Relaxed structures from a DFT study of AlH(CH3)2Cl adsorbed on Al-terminated Al3Ti(110)

They can include metastable forms and reference structures, such as a clean host or a free molecule. Learned potentials proposed many of the starting structures, and made any amorphous part.

A slab (Al67C2ClH7Ti18), relaxed in rev-vdW-DF2 with the first 48 atoms held:
95
Lattice="10.842 0 0 -2.7105 12.9145 0 0 0 27.5" pbc="T T F"
Al 1.355 2.152 6
Al 4.066 2.152 6
Al 6.776 2.152 6
Al 9.487 2.152 6
Al -1.355 6.457 6
Al 1.355 6.457 6
Al 4.066 6.457 6
Al 6.776 6.457 6
Al -1.355 10.762 6
Al 1.355 10.762 6
Al 4.066 10.762 6
Al 6.776 10.762 6
Al 0 0 7.355
Ti 2.711 0 7.355
Al 5.421 0 7.355
Ti 8.132 0 7.355
Ti 0 4.305 7.355
Al 2.71 4.305 7.355
Ti 5.421 4.305 7.355
Al 8.132 4.305 7.355
Al 0 8.61 7.355
Ti 2.711 8.61 7.355
Al 5.421 8.61 7.355
Ti 8.131 8.61 7.355
Al 1.355 2.152 8.71
Al 4.066 2.152 8.71
Al 6.776 2.152 8.71
Al 9.487 2.152 8.71
Al -1.355 6.457 8.71
Al 1.355 6.457 8.71
Al 4.066 6.457 8.71
Al 6.776 6.457 8.71
Al -1.355 10.762 8.71
Al 1.355 10.762 8.71
Al 4.066 10.762 8.71
Al 6.776 10.762 8.71
Ti 0 0 10.066
Al 2.711 0 10.066
Ti 5.421 0 10.066
Al 8.132 0 10.066
Al 0 4.305 10.066
Ti 2.71 4.305 10.066
Al 5.421 4.305 10.066
Ti 8.132 4.305 10.066
Ti 0 8.61 10.066
Al 2.711 8.61 10.066
Ti 5.421 8.61 10.066
Al 8.131 8.61 10.066
Al 1.35 2.158 11.423
Al 4.06 2.155 11.389
Al 6.776 2.151 11.409
Al 9.482 2.161 11.369
Al 1.349 6.449 11.43
Al 4.058 6.452 11.379
Al 6.771 6.457 11.404
Al 9.484 6.458 11.376
Al -1.35 10.76 11.412
Al 1.36 10.758 11.411
Al 4.069 10.756 11.408
Al 6.78 10.762 11.405
Ti 5.403 4.306 12.77
Ti 2.717 8.591 12.781
Ti 8.129 8.616 12.776
Ti 0.019 12.911 12.783
Ti 5.421 12.899 12.774
Ti -0.04 4.305 12.86
Al 8.083 4.328 12.892
Al 5.425 8.627 12.949
Al 0.021 0.016 12.989
Al 2.689 4.298 12.963
Al 0.006 8.594 12.989
Al 2.723 12.891 12.966
Al 4.109 2.13 14.025
Al 9.406 2.084 13.956
Al 4.097 6.467 14.002
Al 9.421 6.5 13.991
Al 6.761 2.168 14.059
Al 6.76 6.462 14.058
Al 4.064 10.748 14.065
Al -1.344 10.77 14.067
Al 1.361 10.75 14.066
Al 6.786 10.758 14.059
Al 1.44 2.099 14.157
Al 1.391 6.48 14.184
H -0.463 3.591 14.498
Al 0.153 4.761 15.763
H 1.619 7.285 16.398
Cl 1.299 2.813 16.456
C 1.561 6.185 16.473
H 8.595 4.262 16.634
H 2.583 5.797 16.592
C 9.45 4.86 16.991
H 9.09 5.891 17.143
H 1.039 6.034 17.439
H 9.737 4.466 17.982

A slab (Al67C2ClH7Ti18), relaxed in rev-vdW-DF2 with the first 48 atoms held:
95
Lattice="10.842 0 0 -2.7105 12.9145 0 0 0 27.5" pbc="T T F"
Al 1.355 2.152 6
Al 4.066 2.152 6
Al 6.776 2.152 6
Al 9.487 2.152 6
Al -1.355 6.457 6
Al 1.355 6.457 6
Al 4.066 6.457 6
Al 6.776 6.457 6
Al -1.355 10.762 6
Al 1.355 10.762 6
Al 4.066 10.762 6
Al 6.776 10.762 6
Al 0 0 7.355
Ti 2.711 0 7.355
Al 5.421 0 7.355
Ti 8.132 0 7.355
Ti 0 4.305 7.355
Al 2.71 4.305 7.355
Ti 5.421 4.305 7.355
Al 8.132 4.305 7.355
Al 0 8.61 7.355
Ti 2.711 8.61 7.355
Al 5.421 8.61 7.355
Ti 8.131 8.61 7.355
Al 1.355 2.152 8.71
Al 4.066 2.152 8.71
Al 6.776 2.152 8.71
Al 9.487 2.152 8.71
Al -1.355 6.457 8.71
Al 1.355 6.457 8.71
Al 4.066 6.457 8.71
Al 6.776 6.457 8.71
Al -1.355 10.762 8.71
Al 1.355 10.762 8.71
Al 4.066 10.762 8.71
Al 6.776 10.762 8.71
Ti 0 0 10.066
Al 2.711 0 10.066
Ti 5.421 0 10.066
Al 8.132 0 10.066
Al 0 4.305 10.066
Ti 2.71 4.305 10.066
Al 5.421 4.305 10.066
Ti 8.132 4.305 10.066
Ti 0 8.61 10.066
Al 2.711 8.61 10.066
Ti 5.421 8.61 10.066
Al 8.131 8.61 10.066
Al 6.771 2.149 11.407
Al 1.359 2.154 11.379
Al 4.061 2.154 11.382
Al 9.492 2.15 11.408
Al -1.355 6.455 11.408
Al 1.352 6.46 11.409
Al 4.069 6.46 11.408
Al 6.777 6.455 11.407
Al -1.353 10.761 11.408
Al 1.354 10.761 11.408
Al 4.067 10.764 11.411
Al 6.775 10.764 11.41
Ti 2.711 0.001 12.768
Ti 8.134 0.004 12.756
Ti 0.007 4.297 12.767
Ti 5.413 4.301 12.76
Ti 2.711 8.614 12.787
Ti 8.132 8.606 12.786
Al 2.711 4.328 12.945
Al -0.003 0.015 12.97
Al 5.427 0.017 12.973
Al 8.131 4.244 13.022
Al 0.001 8.607 12.967
Al 5.422 8.613 12.974
Al 1.377 2.168 14.008
Al 4.048 2.17 14.012
Al -1.353 6.445 14.057
Al 6.773 6.444 14.057
Al 1.352 6.451 14.066
Al 4.071 6.451 14.063
Al -1.356 10.761 14.064
Al 1.356 10.764 14.062
Al 4.074 10.78 14.065
Al 6.771 10.778 14.064
Al 6.755 2.131 14.164
Al 9.514 2.126 14.176
H 6.683 2.02 15.885
H 7.906 4.964 16.528
Cl 9.623 1.986 16.584
Al 7.498 2.542 17.299
C 7.404 4.498 17.394
H 6.362 4.857 17.404
H 7.895 4.883 18.302
H 7.108 0.233 18.377
C 6.98 1.277 18.701
H 5.924 1.411 18.985
H 7.584 1.419 19.611

A slab (Al67C2ClH7Ti18), relaxed in rev-vdW-DF2 with the first 48 atoms held:
95
Lattice="10.842 0 0 -2.7105 12.9145 0 0 0 27.5" pbc="T T F"
Al 1.355 2.152 6
Al 4.066 2.152 6
Al 6.776 2.152 6
Al 9.487 2.152 6
Al -1.355 6.457 6
Al 1.355 6.457 6
Al 4.066 6.457 6
Al 6.776 6.457 6
Al -1.355 10.762 6
Al 1.355 10.762 6
Al 4.066 10.762 6
Al 6.776 10.762 6
Al 0 0 7.355
Ti 2.711 0 7.355
Al 5.421 0 7.355
Ti 8.132 0 7.355
Ti 0 4.305 7.355
Al 2.71 4.305 7.355
Ti 5.421 4.305 7.355
Al 8.132 4.305 7.355
Al 0 8.61 7.355
Ti 2.711 8.61 7.355
Al 5.421 8.61 7.355
Ti 8.131 8.61 7.355
Al 1.355 2.152 8.71
Al 4.066 2.152 8.71
Al 6.776 2.152 8.71
Al 9.487 2.152 8.71
Al -1.355 6.457 8.71
Al 1.355 6.457 8.71
Al 4.066 6.457 8.71
Al 6.776 6.457 8.71
Al -1.355 10.762 8.71
Al 1.355 10.762 8.71
Al 4.066 10.762 8.71
Al 6.776 10.762 8.71
Ti 0 0 10.066
Al 2.711 0 10.066
Ti 5.421 0 10.066
Al 8.132 0 10.066
Al 0 4.305 10.066
Ti 2.71 4.305 10.066
Al 5.421 4.305 10.066
Ti 8.132 4.305 10.066
Ti 0 8.61 10.066
Al 2.711 8.61 10.066
Ti 5.421 8.61 10.066
Al 8.131 8.61 10.066
Al 1.36 2.155 11.406
Al 4.071 2.152 11.38
Al 6.773 2.151 11.379
Al 9.482 2.154 11.408
Al -1.355 6.455 11.409
Al 1.355 6.455 11.408
Al 4.067 6.459 11.409
Al 6.775 6.458 11.409
Al -1.356 10.765 11.411
Al 1.352 10.759 11.408
Al 4.068 10.76 11.409
Al 6.776 10.765 11.41
Ti 2.72 0.004 12.758
Ti 8.124 0.009 12.765
Ti -0.003 4.298 12.76
Ti 5.421 4.305 12.768
Ti 2.71 8.607 12.787
Ti 8.131 8.615 12.786
Al 2.711 12.893 12.945
Al 0 0.061 13.009
Al 2.704 4.289 12.979
Al 8.136 4.29 12.975
Al -0.001 8.611 12.974
Al 5.421 8.615 12.968
Al 4.086 2.137 14.01
Al 6.755 2.139 14.008
Al -1.351 6.446 14.06
Al 1.348 6.445 14.06
Al 4.065 6.458 14.062
Al 6.776 6.459 14.064
Al -1.353 10.78 14.063
Al 1.35 10.771 14.063
Al 4.07 10.77 14.065
Al 6.774 10.78 14.061
Al 1.377 2.171 14.162
Al 9.463 2.174 14.177
H 1.467 2.137 15.879
Cl 9.359 2.14 16.583
H 0.442 5.059 16.761
Al 0.667 2.56 17.331
C 0.875 4.49 17.599
H 1.94 4.769 17.676
H 0.928 0.139 18.168
H 0.38 4.831 18.522
C 1.115 1.136 18.598
H 2.176 1.178 18.888
H 0.52 1.215 19.521

A slab (Al67C2ClH7Ti18), relaxed in rev-vdW-DF2 with the first 48 atoms held:
95
Lattice="10.842 0 0 -2.7105 12.9145 0 0 0 27.5" pbc="T T F"
Al 1.355 2.152 6
Al 4.066 2.152 6
Al 6.776 2.152 6
Al 9.487 2.152 6
Al -1.355 6.457 6
Al 1.355 6.457 6
Al 4.066 6.457 6
Al 6.776 6.457 6
Al -1.355 10.762 6
Al 1.355 10.762 6
Al 4.066 10.762 6
Al 6.776 10.762 6
Al 0 0 7.355
Ti 2.711 0 7.355
Al 5.421 0 7.355
Ti 8.132 0 7.355
Ti 0 4.305 7.355
Al 2.71 4.305 7.355
Ti 5.421 4.305 7.355
Al 8.132 4.305 7.355
Al 0 8.61 7.355
Ti 2.711 8.61 7.355
Al 5.421 8.61 7.355
Ti 8.131 8.61 7.355
Al 1.355 2.152 8.71
Al 4.066 2.152 8.71
Al 6.776 2.152 8.71
Al 9.487 2.152 8.71
Al -1.355 6.457 8.71
Al 1.355 6.457 8.71
Al 4.066 6.457 8.71
Al 6.776 6.457 8.71
Al -1.355 10.762 8.71
Al 1.355 10.762 8.71
Al 4.066 10.762 8.71
Al 6.776 10.762 8.71
Ti 0 0 10.066
Al 2.711 0 10.066
Ti 5.421 0 10.066
Al 8.132 0 10.066
Al 0 4.305 10.066
Ti 2.71 4.305 10.066
Al 5.421 4.305 10.066
Ti 8.132 4.305 10.066
Ti 0 8.61 10.066
Al 2.711 8.61 10.066
Ti 5.421 8.61 10.066
Al 8.131 8.61 10.066
Al 1.356 2.151 11.408
Al 4.065 2.15 11.411
Al 6.778 2.154 11.409
Al 9.486 2.154 11.408
Al -1.355 6.461 11.41
Al 1.356 6.459 11.41
Al 4.063 6.454 11.408
Al 6.779 6.455 11.408
Al -1.359 10.764 11.405
Al 1.36 10.764 11.408
Al 4.069 10.761 11.379
Al 6.771 10.761 11.38
Ti 8.132 0 12.768
Ti 0 4.31 12.786
Ti 5.422 4.302 12.787
Ti 2.718 8.618 12.763
Ti 8.123 8.613 12.759
Ti 0.003 12.907 12.761
Al 5.421 8.588 12.944
Al 2.711 4.306 12.975
Al 8.132 4.31 12.968
Al 0 8.671 13.008
Al -2.704 12.897 12.98
Al 2.707 12.901 12.975
Al 4.087 10.748 14.008
Al 6.756 10.746 14.01
Al 1.361 2.142 14.06
Al 4.06 2.138 14.063
Al 6.777 2.152 14.064
Al 9.489 2.155 14.064
Al -1.357 6.475 14.062
Al 1.358 6.475 14.062
Al 4.061 6.465 14.065
Al 6.78 6.466 14.064
Al -1.377 10.78 14.163
Al 1.38 10.782 14.174
H -1.469 10.743 15.878
Cl 1.486 10.741 16.58
H 2.23 0.725 16.82
Al -0.666 11.128 17.339
C 1.825 0.133 17.657
H 0.761 0.401 17.769
H -0.915 8.68 18.097
H 2.343 0.459 18.573
C -1.104 9.661 18.561
H 8.676 9.689 18.855
H -0.507 9.711 19.485

A slab (Al67C2ClH7Ti18), relaxed in rev-vdW-DF2 with the first 48 atoms held:
95
Lattice="10.842 0 0 -2.7105 12.9145 0 0 0 27.5" pbc="T T F"
Al 1.355 2.152 6
Al 4.066 2.152 6
Al 6.776 2.152 6
Al 9.487 2.152 6
Al -1.355 6.457 6
Al 1.355 6.457 6
Al 4.066 6.457 6
Al 6.776 6.457 6
Al -1.355 10.762 6
Al 1.355 10.762 6
Al 4.066 10.762 6
Al 6.776 10.762 6
Al 0 0 7.355
Ti 2.711 0 7.355
Al 5.421 0 7.355
Ti 8.132 0 7.355
Ti 0 4.305 7.355
Al 2.71 4.305 7.355
Ti 5.421 4.305 7.355
Al 8.132 4.305 7.355
Al 0 8.61 7.355
Ti 2.711 8.61 7.355
Al 5.421 8.61 7.355
Ti 8.131 8.61 7.355
Al 1.355 2.152 8.71
Al 4.066 2.152 8.71
Al 6.776 2.152 8.71
Al 9.487 2.152 8.71
Al -1.355 6.457 8.71
Al 1.355 6.457 8.71
Al 4.066 6.457 8.71
Al 6.776 6.457 8.71
Al -1.355 10.762 8.71
Al 1.355 10.762 8.71
Al 4.066 10.762 8.71
Al 6.776 10.762 8.71
Ti 0 0 10.066
Al 2.711 0 10.066
Ti 5.421 0 10.066
Al 8.132 0 10.066
Al 0 4.305 10.066
Ti 2.71 4.305 10.066
Al 5.421 4.305 10.066
Ti 8.132 4.305 10.066
Ti 0 8.61 10.066
Al 2.711 8.61 10.066
Ti 5.421 8.61 10.066
Al 8.131 8.61 10.066
Al 9.489 2.148 11.374
Al 1.356 2.156 11.368
Al 4.063 2.165 11.426
Al 6.777 2.157 11.405
Al 6.778 6.446 11.397
Al 1.355 6.453 11.409
Al 4.062 6.459 11.385
Al 9.484 6.459 11.405
Al -1.355 10.757 11.407
Al 1.349 10.763 11.408
Al 4.062 10.768 11.411
Al 6.774 10.761 11.407
Ti 2.698 0.002 12.758
Ti 8.14 -0.001 12.769
Ti 0.004 4.302 12.775
Ti 2.691 8.625 12.779
Ti 8.124 8.61 12.787
Ti 5.438 4.303 12.91
Al 8.163 4.25 12.868
Al 8.13 12.872 12.937
Al 5.419 0.03 12.987
Al 2.71 4.284 12.986
Al -0.015 8.617 12.974
Al 5.399 8.652 12.955
Al 1.312 2.129 13.981
Al 9.519 2.12 14.002
Al 3.999 6.535 14.013
Al 6.769 6.526 14.011
Al 6.849 2.089 14.129
Al 9.47 6.437 14.054
Al 1.326 6.466 14.062
Al -1.358 10.77 14.065
Al 1.341 10.781 14.061
Al 4.057 10.78 14.07
Al 6.764 10.773 14.069
Al 3.994 2.066 14.181
H 6.315 4.695 14.495
Al 5.076 3.861 15.698
H 3.696 1.109 16.297
C 3.786 2.208 16.372
Cl 6.985 2.678 16.456
H 2.786 2.608 16.601
H 3.658 5.577 17.042
H 5.368 6.061 17.041
C 4.69 5.192 17.098
H 4.418 2.341 17.268
H 4.817 4.742 18.097
